Relaxed structures: R-3m Sr3P2O8(01-15) on P-3m1 SrZn2As2(10-11)

2 cells of Sr3P2O8(01-15) on 3 of SrZn2As2(10-11), with [2-1-10] along [1-10-1]; the film is strained by −2.0% and −4.3% in the plane and +2.4% along its normal. The learned potential PET-MAD placed the film on the substrate, for up to three pairs of terminations. DFT then relaxed up to 6 Å on each side of the interface, with the rest of the substrate held and the rest of the film rigid, and the same atoms of each slab alone.

The interface (42 As, 96 O, 24 P, 57 Sr and 42 Zn atoms), relaxed in r2SCAN+rVV10:
261
Lattice="-6.3034 -8.1093 0 6.3034 -8.1093 0 0 0 53.76" pbc="T T F"
Zn -0.003 -13.338 6.88
Zn -2.104 -5.229 6.88
Zn 2.098 -5.229 6.88
As -2.105 -12.108 7.034
As 2.097 -12.108 7.034
As -0.004 -3.998 7.034
Sr -4.211 -9.837 7.218
Sr -0.009 -9.837 7.218
Sr 4.194 -9.837 7.218
As -0.008 -15.68 7.416
As -2.109 -7.571 7.416
As 2.093 -7.571 7.416
Zn -4.208 -6.458 8.338
Zn -0.006 -6.458 8.338
Zn 4.196 -6.458 8.338
Zn -2.1 -11.702 9.554
Zn 2.102 -11.702 9.554
Zn 0.001 -3.593 9.554
As -4.205 -10.483 10.291
As -0.003 -10.483 10.291
As 4.2 -10.483 10.291
Sr -2.107 -8.183 10.523
Sr 2.096 -8.183 10.523
Sr -0.006 -0.074 10.523
As -4.205 -5.878 10.758
As -0.003 -5.878 10.758
As 4.199 -5.878 10.758
Zn 0 -12.783 11.473
Zn -2.101 -4.674 11.473
Zn 2.101 -4.674 11.473
Zn -4.202 -10.025 12.803
Zn 0 -10.025 12.803
Zn 4.202 -10.025 12.803
As -2.101 -8.837 13.564
As 2.101 -8.837 13.564
As 0 -0.727 13.564
Sr -4.202 -6.533 13.764
Sr 0 -6.533 13.764
Sr 4.202 -6.533 13.764
As 0 -12.338 13.964
As -2.101 -4.229 13.964
As 2.101 -4.229 13.964
Zn -2.101 -11.15 14.725
Zn 2.101 -11.15 14.725
Zn 0 -3.041 14.725
Zn -2.101 -8.392 16.055
Zn 2.101 -8.392 16.055
Zn 0 -0.282 16.055
As -4.202 -7.204 16.816
As 0 -7.204 16.816
As 4.202 -7.204 16.816
Sr 0 -13.009 17.016
Sr -2.101 -4.9 17.016
Sr 2.101 -4.9 17.016
As -2.101 -10.705 17.217
As 2.101 -10.705 17.217
As 0 -2.596 17.217
Zn -4.202 -9.517 17.978
Zn 0 -9.517 17.978
Zn 4.202 -9.517 17.978
Zn -4.202 -6.758 19.307
Zn 0 -6.758 19.307
Zn 4.202 -6.758 19.307
As 0 -13.68 20.068
As -2.101 -5.57 20.068
As 2.101 -5.57 20.068
Sr -2.101 -11.376 20.268
Sr 2.101 -11.376 20.268
Sr 0 -3.266 20.268
As -4.202 -9.072 20.469
As 0 -9.072 20.469
As 4.202 -9.072 20.469
Zn 0 -15.993 21.23
Zn -2.101 -7.884 21.23
Zn 2.101 -7.884 21.23
Zn 0 -13.235 22.559
Zn -2.101 -5.125 22.559
Zn 2.101 -5.125 22.559
As -2.118 -11.98 23.227
As 2.112 -12.063 23.304
As 0.017 -3.971 23.378
Sr -0.003 -9.697 23.467
Sr 4.193 -9.743 23.529
Sr -4.189 -9.722 23.551
As -0.001 -15.538 23.69
As -2.109 -7.436 23.763
As 2.102 -7.445 23.756
Zn 4.172 -6.18 24.368
Zn -4.187 -6.251 24.484
Zn -0.007 -6.321 24.56
Zn -2.096 -11.474 25.682
Zn 2.067 -11.457 25.717
Zn 0.077 -3.374 25.805
As 0.009 -10.289 26.416
Sr -0.072 -16.09 26.632
As 4.266 -10.451 26.713
As -4.241 -10.347 26.809
As 4.21 -5.708 26.762
Zn -2.09 -4.726 26.971
Sr -2.095 -8.202 27.057
Sr 2.217 -8.203 27.061
As -0.014 -5.963 27.129
As -4.239 -5.841 27.052
Zn 0.013 -12.56 27.238
Zn 2.068 -4.655 27.373
O 1.869 -9.833 29.317
O -1.358 -9.107 29.311
O 0.33 -11.896 29.366
O 3.469 -7.764 29.351
O 2.129 -4.837 29.442
O -1.24 -13.873 29.69
O -3.217 -7.531 29.894
O -0.008 -3.474 29.927
Sr -1.977 -11.637 30.146
P 1.257 -10.964 30.137
Sr 4.197 -10.062 30.266
P 4.406 -6.981 30.28
Sr -1.822 -5.327 30.315
Sr 1.086 -14.056 30.406
Sr -5.016 -9.401 30.399
P -2.082 -8.426 30.461
Sr 1.27 -7.782 30.546
P 1.148 -4.329 30.497
O 2.448 -11.866 30.641
O 5.599 -7.967 30.6
O -1.12 -7.555 31.294
O 0.547 -5.505 31.292
O 0.512 -10.383 31.358
O -2.679 -9.506 31.384
O 2 -3.472 31.456
O 3.652 -6.637 31.577
O 0.023 -13.297 32.448
O 3.034 -9.255 32.385
O -3.264 -5.936 32.428
O -1.628 -3.866 32.412
O -4.8 -7.899 32.45
O -0.125 -1.872 32.457
O -1.956 -11.781 32.879
O 1.141 -7.705 33.005
Sr -0.738 -9.507 33.318
P -3.875 -7.031 33.317
Sr 2.448 -5.419 33.334
P -0.742 -2.986 33.309
Sr 2.35 -11.836 33.381
Sr 5.484 -7.783 33.383
P -0.836 -12.636 33.522
Sr -4.005 -10.19 33.569
P 2.29 -8.597 33.553
Sr -0.852 -6.13 33.556
O -2.727 -7.914 33.871
O 0.394 -3.865 33.892
O -1.476 -13.705 34.427
O 0.037 -11.732 34.408
O 3.208 -7.72 34.413
O 1.673 -9.674 34.454
O -4.645 -6.427 34.492
O -1.562 -2.392 34.457
O -2.129 -10.095 35.496
O -5.188 -9.271 35.455
O -0.457 -8.033 35.517
O 1.022 -6.041 35.496
O -2.036 -5.216 35.455
O 2.695 -3.979 35.517
O 2.308 -11.868 36.033
O 5.46 -7.814 36.033
Sr 0.434 -13.629 36.404
P -2.716 -11.195 36.389
Sr 3.585 -9.575 36.404
P 0.436 -7.141 36.389
Sr -2.779 -7.902 36.494
Sr 0.373 -3.847 36.494
Sr 0.314 -10.286 36.591
Sr 3.466 -6.231 36.591
P -2.84 -4.61 36.605
P 0.312 -0.555 36.605
O -1.559 -12.048 36.957
O 1.593 -7.993 36.957
O -3.517 -10.591 37.541
O -5.098 -7.77 37.476
O -0.365 -6.537 37.541
O -3.428 -5.709 37.498
O -1.947 -3.716 37.476
O -0.276 -1.654 37.498
O -0.867 -9.362 38.535
O 2.284 -5.307 38.535
O -0.961 -14.241 38.576
O 0.712 -12.179 38.597
O 2.191 -10.186 38.576
O 3.863 -8.124 38.597
O -2.827 -7.904 39.113
O 0.325 -3.85 39.113
P 1.605 -11.286 39.469
Sr -4.701 -9.666 39.484
P 4.756 -7.232 39.469
Sr -1.549 -5.611 39.484
Sr -1.61 -12.047 39.574
Sr 1.542 -7.993 39.574
P -1.671 -8.756 39.685
Sr -4.821 -6.322 39.671
P 1.481 -4.701 39.685
Sr -1.669 -2.268 39.671
O 2.761 -12.139 40.037
O 5.913 -8.084 40.037
O 0.803 -10.683 40.621
O -2.259 -9.855 40.578
O -0.778 -7.861 40.556
O 3.955 -6.628 40.621
O 0.892 -5.8 40.578
O 2.374 -3.807 40.556
O 0.301 -13.508 41.615
O 3.453 -9.453 41.615
O -4.41 -8.217 41.664
O -2.897 -6.246 41.652
O -1.258 -4.162 41.664
O 0.255 -2.192 41.652
O -1.649 -12.02 42.189
O 1.502 -7.966 42.189
Sr -0.4 -9.734 42.512
P -3.527 -7.323 42.548
Sr 2.752 -5.679 42.512
P -0.375 -3.268 42.548
Sr 2.753 -12.169 42.704
Sr 5.904 -8.114 42.704
P -0.503 -12.893 42.753
Sr -3.661 -10.46 42.825
P 2.648 -8.839 42.753
Sr -0.509 -6.405 42.825
O -2.403 -8.185 43.178
O 0.749 -4.13 43.178
O -1.116 -13.996 43.625
O 0.408 -12.017 43.62
O 2.036 -9.941 43.625
O 3.56 -7.962 43.62
O -4.364 -6.674 43.649
O -1.212 -2.619 43.649
O -4.955 -9.474 44.639
O -1.803 -5.42 44.639
O -1.69 -10.397 44.794
O -0.074 -8.308 44.81
O 1.462 -6.343 44.794
O 3.078 -4.253 44.81
O 2.594 -12.04 45.394
O 5.746 -7.986 45.394
Sr 0.888 -13.966 45.647
Sr 0.653 -10.538 45.606
Sr 4.039 -9.911 45.647
Sr 3.805 -6.483 45.606
P -2.299 -11.496 45.709
P 0.852 -7.442 45.709
Sr -2.459 -8.14 45.847
Sr 0.692 -4.085 45.847
P -5.67 -8.91 45.892
P -2.518 -4.855 45.892
O -1.126 -12.412 46.22
O 2.026 -8.357 46.22
O -4.751 -8.001 46.681
O -3.17 -5.964 46.691
O -1.599 -3.946 46.681
O -0.018 -1.909 46.691
O -3.092 -10.862 46.82
O 0.059 -6.807 46.82

The strained slab of R-3m Sr3P2O8(01-15) alone (96 O, 24 P and 36 Sr atoms), relaxed in r2SCAN+rVV10:
156
Lattice="-6.3034 -8.1093 0 6.3034 -8.1093 0 0 0 32" pbc="T T F"
O 2.159 -3.561 7.102
O 2.03 -10.017 7.346
O 0.442 -11.996 7.419
O -1.219 -9.004 7.436
O -1.297 -13.893 7.603
O 3.441 -7.793 7.601
O -0.182 -3.295 7.935
O -3.212 -7.483 7.973
O 0.717 -5.59 8.002
P 1.152 -4.123 8.096
Sr -1.862 -11.61 8.183
P 1.36 -11.079 8.194
Sr 1.117 -7.977 8.276
P 4.43 -6.947 8.374
Sr 1.048 -14.091 8.54
Sr 4.202 -9.978 8.494
Sr -4.996 -9.4 8.51
P -2.061 -8.377 8.523
Sr -1.764 -5.296 8.459
O 5.664 -7.903 8.704
O 2.526 -11.977 8.771
O 0.608 -10.432 9.394
O -2.678 -9.503 9.406
O -1.142 -7.505 9.435
O 1.77 -3.826 9.498
O 3.847 -6.499 9.725
O 0.075 -13.262 10.548
O 3.131 -9.246 10.516
O -1.531 -3.951 10.516
O -4.783 -7.911 10.556
O -3.246 -5.943 10.575
O -0.088 -1.897 10.579
O -1.927 -11.757 10.947
O 1.197 -7.663 10.948
Sr -0.694 -9.507 11.343
P -3.862 -7.051 11.437
Sr 2.496 -5.411 11.375
P -0.69 -3.029 11.421
Sr 2.381 -11.821 11.459
Sr 5.485 -7.774 11.46
P -0.811 -12.613 11.607
Sr -3.984 -10.218 11.644
P 2.303 -8.552 11.597
Sr -0.854 -6.187 11.718
O -2.716 -7.95 11.973
O 0.443 -3.897 12.014
O -1.45 -13.683 12.507
O 0.056 -11.704 12.492
O 1.642 -9.621 12.48
O 3.192 -7.682 12.495
O -1.55 -2.456 12.549
O -4.634 -6.47 12.618
O -5.18 -9.282 13.539
O -2.028 -5.227 13.539
O -2.121 -10.106 13.579
O -0.449 -8.044 13.601
O 1.03 -6.051 13.579
O 2.703 -3.989 13.601
O 2.316 -11.879 14.117
O 5.468 -7.824 14.117
Sr 0.442 -13.64 14.487
P -2.708 -11.206 14.473
Sr 3.594 -9.585 14.487
P 0.444 -7.151 14.473
Sr -2.771 -7.912 14.578
Sr 0.381 -3.858 14.578
Sr 0.322 -10.297 14.674
Sr 3.474 -6.242 14.674
P -2.832 -4.621 14.688
P 0.32 -0.566 14.688
O -1.551 -12.059 15.041
O 1.601 -8.004 15.041
O -3.509 -10.602 15.625
O -5.09 -7.781 15.559
O -0.357 -6.547 15.625
O -3.42 -5.72 15.582
O -1.939 -3.726 15.559
O -0.268 -1.665 15.582
O -0.859 -9.373 16.619
O 2.292 -5.318 16.619
O -0.953 -14.252 16.659
O 0.72 -12.19 16.68
O 2.199 -10.197 16.659
O 3.871 -8.135 16.68
O -2.819 -7.915 17.197
O 0.333 -3.861 17.197
P 1.612 -11.297 17.552
Sr -4.693 -9.676 17.567
P 4.764 -7.242 17.552
Sr -1.541 -5.622 17.567
Sr -1.602 -12.058 17.658
Sr 1.55 -8.003 17.658
P -1.663 -8.766 17.768
Sr -4.813 -6.333 17.754
P 1.489 -4.712 17.768
Sr -1.661 -2.278 17.754
O 2.769 -12.15 18.121
O 5.921 -8.095 18.121
O -0.77 -7.872 18.639
O 2.381 -3.817 18.639
O 0.812 -10.693 18.705
O -2.251 -9.865 18.662
O 3.963 -6.638 18.705
O 0.901 -5.811 18.662
O 0.309 -13.518 19.698
O 3.461 -9.464 19.698
O -4.402 -8.227 19.748
O -2.889 -6.257 19.736
O -1.25 -4.173 19.748
O 0.263 -2.202 19.736
O -1.641 -12.031 20.273
O 1.51 -7.976 20.273
Sr -0.392 -9.744 20.595
P -3.519 -7.333 20.631
Sr 2.76 -5.69 20.595
P -0.367 -3.279 20.631
P -0.495 -12.904 20.837
Sr 2.761 -12.18 20.788
P 2.656 -8.85 20.837
Sr 5.913 -8.125 20.788
Sr -3.653 -10.471 20.909
Sr -0.501 -6.416 20.909
O -2.395 -8.195 21.261
O 0.757 -4.141 21.261
O -1.108 -14.006 21.709
O 0.416 -12.028 21.704
O 2.044 -9.952 21.709
O 3.568 -7.973 21.704
O -4.356 -6.684 21.733
O -1.204 -2.63 21.733
O -4.947 -9.485 22.723
O -1.795 -5.43 22.723
O -1.682 -10.408 22.878
O -0.066 -8.319 22.893
O 1.47 -6.353 22.878
O 3.086 -4.264 22.893
O 2.602 -12.051 23.477
O 5.754 -7.996 23.477
Sr 0.896 -13.976 23.731
Sr 0.661 -10.549 23.689
Sr 4.047 -9.922 23.731
Sr 3.813 -6.494 23.689
P -2.291 -11.507 23.793
P 0.86 -7.452 23.793
Sr -2.452 -8.151 23.931
Sr 0.7 -4.096 23.931
P -5.662 -8.921 23.975
P -2.51 -4.866 23.975
O -1.118 -12.422 24.304
O 2.034 -8.367 24.304
O -4.743 -8.011 24.765
O -3.162 -5.975 24.774
O -1.591 -3.957 24.765
O -0.01 -1.92 24.774
O -3.084 -10.872 24.904
O 0.067 -6.818 24.904
